Relaxed structures: P-1 HfZrO4(110) [baddeleyite (110)] on R-3c Ba3W2O9(11-20)

2 cells of HfZrO4(110) on 1 of Ba3W2O9(11-20), with [1-10] along [1-10-1]; the film is strained by +3.2% and +2.0% in the plane and −1.7% along its normal. The learned potential PET-MAD placed the film on the substrate, for up to three pairs of terminations. DFT then relaxed up to 6 Å on each side of the interface, with the rest of the substrate held and the rest of the film rigid, and the same atoms of each slab alone.

The interface (24 Ba, 20 Hf, 152 O, 16 W and 20 Zr atoms), relaxed in r2SCAN+rVV10:
232
Lattice="7.4355 0 0 1.1505 10.8538 0 0 0 50.4" pbc="T T F"
O 4.464 1.005 6.816
O 7.255 4.43 6.818
O 2.724 8.14 6.921
Ba 2.149 2.719 6.997
Ba 5.052 6.382 6.983
Ba 7.838 9.904 6.983
O 2.521 5.45 7.576
O 7.627 7.282 7.567
O 5.259 9.002 7.572
O 2.929 10.826 7.58
O 6.897 1.887 7.767
O 4.831 3.538 7.773
W 1.82 6.961 8.3
W 3.626 9.315 8.304
W 4.969 1.579 8.421
W 6.759 3.844 8.422
O 3.739 7.344 9.081
O 1.71 8.93 9.083
O 5.578 0.059 9.244
O 0.939 3.585 9.25
O 6.157 5.365 9.246
O 3.359 1.84 9.256
O 5.867 2.712 9.947
O 1.367 6.413 9.973
O 4.078 9.866 9.977
Ba 0.675 0.909 10.112
Ba 3.624 4.524 10.112
Ba 6.442 8.142 10.144
Ba 4.411 0.922 11.799
Ba 7.317 4.505 11.799
O 5.044 6.389 11.826
Ba 2.722 8.14 11.75
O 7.835 9.892 11.826
O 2.147 2.713 11.992
O 7.082 1.836 12.64
O 4.647 3.591 12.64
O 1.874 0.074 12.653
O 2.419 5.353 12.653
O 7.441 7.348 12.729
O 5.439 8.932 12.729
W 1.238 1.565 13.466
W 3.055 3.862 13.466
W 5.531 6.992 13.466
W 7.348 9.289 13.466
O 3.148 1.922 14.203
O 1.145 3.505 14.203
O 6.167 5.5 14.279
O 3.94 7.263 14.293
O 1.504 9.018 14.293
O 6.712 10.78 14.279
O 6.44 8.14 14.94
O 0.751 0.962 15.106
O 3.542 4.465 15.106
Ba 1.269 6.349 15.133
Ba 4.175 9.932 15.133
Ba 5.864 2.713 15.182
Ba 2.147 2.713 16.8
Ba 4.986 6.349 16.849
Ba 7.893 9.932 16.849
O 4.469 0.962 16.877
O 7.26 4.465 16.877
O 2.722 8.14 17.043
O 2.449 5.5 17.703
O 7.657 7.263 17.69
O 5.222 9.018 17.69
O 2.994 10.78 17.703
O 6.865 1.922 17.78
O 4.863 3.505 17.78
W 4.956 1.565 18.517
W 6.773 3.862 18.517
W 1.813 6.992 18.517
W 3.63 9.289 18.517
O 5.592 0.074 19.33
O 3.364 1.836 19.343
O 0.929 3.591 19.343
O 6.137 5.353 19.33
O 3.723 7.348 19.253
O 1.721 8.932 19.253
O 5.864 2.713 19.99
Ba 0.693 0.922 20.184
Ba 3.6 4.505 20.184
O 1.326 6.389 20.156
Ba 6.44 8.14 20.233
O 4.117 9.892 20.156
Ba 4.411 0.94 21.941
Ba 7.314 4.471 21.851
Ba 2.703 8.055 21.877
O 2.025 2.544 22.018
O 5.122 6.469 21.964
O 7.805 9.986 22.087
O 4.642 3.568 22.487
O 2.43 5.261 22.552
O 1.783 0.028 22.903
O 7.028 1.815 23.016
O 7.404 7.406 23.126
O 5.474 8.879 23.155
W 3.142 3.84 23.49
W 1.295 1.621 23.611
W 5.458 6.909 23.703
W 7.359 9.345 23.696
O 3.276 1.974 24.131
O 1.222 3.609 24.175
O 6.252 5.344 24.217
O 3.75 7.17 24.205
O 1.461 8.94 24.511
O 6.648 10.698 24.643
O 3.763 4.574 24.946
Ba 1.29 6.111 25.095
Ba 6.086 3.046 25.239
Ba 3.955 9.794 25.175
O 1.082 1.288 25.44
O 6.006 7.629 25.563
O 0.441 3.646 27.216
O 3.422 2.898 27.272
O 3.032 0.345 27.365
O 3.529 5.945 27.384
Zr 5.452 6.914 27.439
O 3.827 8.447 27.359
Hf 1.466 1.867 27.531
O 1.004 9.034 27.547
O 7.663 6.443 27.648
O 6.853 1.13 27.672
Zr 4.804 1.348 27.771
Hf 2.112 7.377 27.999
O 5.601 5.032 28.452
Hf 3.649 4.324 28.827
Zr 7.629 4.71 28.929
O 6.1 10.551 28.887
Hf 4.182 9.736 28.959
Zr 8.175 10.201 29.07
O 5.451 7.922 29.188
O 1.43 0.404 29.256
O 4.849 2.54 29.291
O 1.774 3.085 29.319
O 2.04 5.781 29.407
O 2.448 8.546 29.608
O 7.051 3.618 30.745
O 7.258 6.337 30.844
O 7.596 9.033 30.778
O 6.712 0.94 30.861
O 4.069 4.28 30.903
Zr 1.189 1.914 31.033
O 4.609 9.645 30.968
Zr 1.733 7.285 31.142
Hf 5.733 7.793 31.234
Hf 5.175 2.393 31.281
O 3.248 1.62 31.438
O 3.823 7.032 31.476
O 1.252 0.13 32.264
O 1.828 5.557 32.264
Hf 7.342 4.818 32.507
Hf 7.917 10.245 32.507
Zr 3.865 5.282 32.685
Zr 4.44 10.709 32.685
O 0.992 2.94 32.792
O 1.567 8.367 32.792
O 5.22 0.87 32.898
O 5.795 6.297 32.898
O 5.48 3.601 32.968
O 6.055 9.028 32.968
O 3.254 4.04 34.335
O 3.83 9.467 34.335
O 2.944 1.343 34.403
O 3.52 6.77 34.403
O 7.745 4.698 34.509
O 8.321 10.125 34.509
Zr 4.874 2.356 34.618
Zr 5.449 7.783 34.618
Hf 1.396 2.822 34.796
Hf 1.972 8.249 34.796
O 6.911 2.08 35.037
O 7.486 7.507 35.037
O 4.913 0.576 35.825
O 5.488 6.002 35.825
Hf 3.567 5.264 36.068
Hf 4.142 10.691 36.068
Zr 6.95 0.301 36.247
Zr 7.526 5.728 36.247
O 4.652 3.385 36.354
O 5.227 8.812 36.354
O 1.445 1.315 36.46
O 1.705 4.047 36.53
O 2.021 6.742 36.46
O 2.28 9.473 36.53
O 6.915 4.486 37.896
O 7.49 9.913 37.896
O 6.605 1.789 37.965
O 7.18 7.215 37.965
O 3.97 5.144 38.071
O 4.546 10.571 38.071
Zr 1.099 2.802 38.18
Zr 1.675 8.229 38.18
Hf 5.057 3.268 38.358
Hf 5.632 8.695 38.358
O 3.136 2.526 38.599
O 3.711 7.953 38.599
O 1.136 1.056 39.404
O 1.712 6.483 39.404
Hf 6.656 0.273 39.588
Hf 7.231 5.7 39.588
Zr 3.217 0.778 39.764
Zr 3.792 6.204 39.764
O 0.93 3.85 39.929
O 1.505 9.277 39.929
O 5.123 1.724 39.999
O 5.699 7.151 39.999
O 5.356 4.473 40.101
O 5.931 9.9 40.101
O 3.112 5.038 41.407
O 3.687 10.465 41.407
O 6.943 0.136 41.613
O 2.956 2.304 41.551
O 7.518 5.563 41.613
O 3.531 7.73 41.551
Zr 4.801 3.356 41.892
Zr 5.377 8.782 41.892
Hf 1.35 3.766 42.004
Hf 1.925 9.193 42.004
O 6.856 2.962 42.126
O 7.431 8.389 42.126
Hf 2.881 0.756 43.063
Hf 3.456 6.183 43.063
Zr 6.978 1.233 43.198
Zr 7.553 6.66 43.198
O 4.878 1.618 43.25
O 5.453 7.045 43.25
O 4.552 4.509 43.449
O 5.128 9.936 43.449
O 1.37 2.209 43.507
O 1.946 7.636 43.507
O 1.601 5.131 43.569
O 2.176 10.557 43.569

The strained slab of P-1 HfZrO4(110) [baddeleyite (110)] alone (20 Hf, 80 O and 20 Zr atoms), relaxed in r2SCAN+rVV10:
120
Lattice="7.4355 0 0 1.1505 10.8538 0 0 0 30.24" pbc="T T F"
O 3.371 2.917 6.989
O 3.946 8.344 6.989
O 3.031 0.407 7.051
O 0.417 3.541 7.12
O 3.606 5.834 7.051
O 0.992 8.967 7.12
O 6.956 1.005 7.306
O 7.531 6.432 7.306
Zr 4.864 1.387 7.355
Zr 5.439 6.814 7.355
Hf 1.523 1.872 7.491
Hf 2.098 7.299 7.491
O 5.557 5.103 8.442
O 6.133 10.53 8.442
Hf 3.63 4.289 8.547
Hf 4.206 9.716 8.547
Zr 7.612 4.701 8.668
Zr 8.187 10.127 8.668
O 4.896 2.499 8.938
O 5.472 7.926 8.938
O 1.447 0.333 9.003
O 2.022 5.759 9.003
O 1.861 3.024 9.146
O 2.437 8.451 9.146
O 7.057 3.584 10.45
O 7.633 9.01 10.45
O 6.713 0.905 10.552
O 4.045 4.212 10.621
O 7.288 6.332 10.552
O 4.621 9.639 10.621
Zr 1.185 1.853 10.786
Zr 1.76 7.279 10.786
Hf 5.176 2.357 10.96
Hf 5.751 7.783 10.96
O 3.264 1.577 11.145
O 3.839 7.004 11.145
O 1.266 0.101 11.951
O 1.841 5.528 11.951
Hf 7.356 4.789 12.194
Hf 7.931 10.216 12.194
Zr 3.879 5.253 12.373
Zr 4.454 10.68 12.373
O 1.005 2.911 12.479
O 1.581 8.338 12.479
O 5.234 0.841 12.586
O 5.809 6.268 12.586
O 5.494 3.572 12.655
O 6.069 8.999 12.655
O 3.268 4.012 14.022
O 3.844 9.438 14.022
O 2.958 1.314 14.09
O 3.534 6.741 14.09
O 7.759 4.67 14.197
O 8.335 10.097 14.197
Zr 4.888 2.327 14.305
Zr 5.463 7.754 14.305
Hf 1.41 2.794 14.483
Hf 1.986 8.221 14.483
O 6.925 2.052 14.724
O 7.5 7.479 14.724
O 4.927 0.547 15.513
O 5.502 5.974 15.513
Hf 3.581 5.235 15.756
Hf 4.156 10.662 15.756
Zr 6.964 0.272 15.934
Zr 7.54 5.699 15.934
O 4.666 3.357 16.041
O 5.241 8.784 16.041
O 1.459 1.287 16.147
O 2.034 6.714 16.147
O 1.718 4.018 16.217
O 2.294 9.445 16.217
O 6.929 4.457 17.584
O 7.504 9.884 17.584
O 6.619 1.76 17.652
O 7.194 7.187 17.652
O 3.984 5.115 17.758
O 4.559 10.542 17.758
Zr 1.113 2.773 17.867
Zr 1.688 8.2 17.867
Hf 5.071 3.24 18.045
Hf 5.646 8.667 18.045
O 3.15 2.498 18.286
O 3.725 7.924 18.286
O 1.15 1.027 19.091
O 1.726 6.454 19.091
Hf 6.67 0.244 19.276
Hf 7.245 5.671 19.276
Zr 3.231 0.749 19.451
Zr 3.806 6.176 19.451
O 0.944 3.821 19.616
O 1.519 9.248 19.616
O 5.137 1.696 19.686
O 5.713 7.123 19.686
O 5.37 4.445 19.789
O 5.945 9.872 19.789
O 3.126 5.01 21.095
O 3.701 10.437 21.095
O 2.97 2.275 21.239
O 3.545 7.702 21.239
O 6.957 0.107 21.301
O 7.532 5.534 21.301
Zr 4.815 3.327 21.58
Zr 5.391 8.754 21.58
Hf 1.363 3.738 21.691
Hf 1.939 9.165 21.691
O 6.87 2.934 21.814
O 7.445 8.361 21.814
Hf 2.894 0.728 22.75
Hf 3.47 6.155 22.75
Zr 6.991 1.205 22.885
O 4.892 1.589 22.938
Zr 7.567 6.632 22.885
O 5.467 7.016 22.938
O 4.566 4.481 23.136
O 5.142 9.907 23.136
O 1.384 2.18 23.194
O 1.96 7.607 23.194
O 1.615 5.102 23.257
O 2.19 10.529 23.257
